Relaxed crystal structures

RaZnBi2 (I4/mmm), relaxed in r2SCAN+rVV10:
{"group": "I4/mmm", "cell": {"a": 4.654, "c": 24.692}, "sites": [["Ra", "4e", 0, 0, 0.1193], ["Zn", "4d", 0, 0.5, 0.25], ["Bi", "4c", 0, 0.5, 0], ["Bi", "4e", 0, 0, 0.3158]]}

NaRaBi (P-62m), relaxed in r2SCAN+rVV10:
{"group": "P-62m", "cell": {"a": 8.774, "c": 5.24}, "sites": [["Ra", "3f", 0.5814, 0, 0], ["Na", "3g", 0.2396, 0, 0.5], ["Bi", "1a", 0, 0, 0], ["Bi", "2d", "1/3", "2/3", 0.5]]}

KRaBi (F-43m), relaxed in r2SCAN+rVV10:
{"group": "F-43m", "cell": {"a": 8.466}, "sites": [["K", "4a", 0, 0, 0], ["Ra", "4b", 0.5, 0.5, 0.5], ["Bi", "4c", 0.25, 0.25, 0.25]]}

LiRaBi (P63/mmc), relaxed in r2SCAN+rVV10:
{"group": "P6_3/mmc", "cell": {"a": 5.056, "c": 9.594}, "sites": [["Ra", "2a", 0, 0, 0], ["Li", "2d", "1/3", "2/3", 0.75], ["Bi", "2c", "1/3", "2/3", 0.25]]}

RaCa2Bi2 (P-3m1), relaxed in r2SCAN+rVV10:
{"group": "P-3m1", "cell": {"a": 5.275, "c": 8.651}, "sites": [["Ra", "1a", 0, 0, 0], ["Ca", "2d", "1/3", "2/3", 0.6333], ["Bi", "2d", "1/3", "2/3", 0.2552]]}

RaSr2Bi2 (P-3m1), relaxed in r2SCAN+rVV10:
{"group": "P-3m1", "cell": {"a": 5.526, "c": 8.632}, "sites": [["Ra", "1a", 0, 0, 0], ["Sr", "2d", "1/3", "2/3", 0.6443], ["Bi", "2d", "1/3", "2/3", 0.2415]]}

RaCa5Bi4 (P-3m1), relaxed in r2SCAN+rVV10:
{"group": "P-3m1", "cell": {"a": 5.25, "c": 16.025}, "sites": [["Ra", "1a", 0, 0, 0], ["Ca", "1b", 0, 0, 0.5], ["Ca", "2d", "1/3", "2/3", 0.3454], ["Ca", "2d", "1/3", "2/3", 0.8027], ["Bi", "2d", "1/3", "2/3", 0.1391], ["Bi", "2d", "1/3", "2/3", 0.5992]]}

RaCa2Bi2 (Pnma), relaxed in r2SCAN+rVV10:
{"group": "Pnma", "cell": {"a": 12.492, "b": 5.06, "c": 13.222}, "sites": [["Ra", "4c", 0.26, 0.25, 0.3212], ["Ca", "4c", 0.0502, 0.25, 0.6016], ["Ca", "4c", 0.0915, 0.25, 0.0571], ["Bi", "4c", 0.5016, 0.25, 0.6688], ["Bi", "4c", 0.3319, 0.25, 0.0179]]}

CsRaBi (P4/nmm), relaxed in r2SCAN+rVV10:
{"group": "P4/nmm", "origin": 2, "cell": {"a": 6.068, "c": 9.184}, "sites": [["Ra", "2a", 0.75, 0.25, 0], ["Cs", "2c", 0.25, 0.25, 0.6275], ["Bi", "2c", 0.25, 0.25, 0.2152]]}

RaCa2Bi2 (Cmc21), relaxed in r2SCAN+rVV10:
{"group": "Cmc2_1", "cell": {"a": 4.772, "b": 16.536, "c": 9.747}, "sites": [["Ra", "4a", 0, 0.4052, 0.23], ["Ca", "4a", 0, 0.3206, 0.582], ["Ca", "4a", 0, 0.1088, 0.3608], ["Bi", "4a", 0, 0.0406, 0.055], ["Bi", "4a", 0, 0.2695, -0.0991]]}

Ca3Bi2 (Cmc21), relaxed in r2SCAN+rVV10:
{"group": "Cmc2_1", "cell": {"a": 4.731, "b": 18.454, "c": 7.821}, "sites": [["Ca", "4a", 0, 0.4702, 0.23], ["Ca", "4a", 0, 0.3107, 0.5055], ["Ca", "4a", 0, 0.1162, 0.4016], ["Bi", "4a", 0, 0.0573, 0.0173], ["Bi", "4a", 0, 0.3058, 0.0772]]}

RaCa2Bi2 (Pnma), relaxed in r2SCAN+rVV10:
{"group": "Pnma", "cell": {"a": 13.88, "b": 5.508, "c": 9.574}, "sites": [["Ra", "4c", 0.0792, 0.25, 0.9049], ["Ca", "4c", 0.9008, 0.25, 0.5733], ["Ca", "4c", 0.2426, 0.25, 0.2508], ["Bi", "4c", 1.0076, 0.25, 0.2869], ["Bi", "4c", 0.2675, 0.25, 0.5841]]}
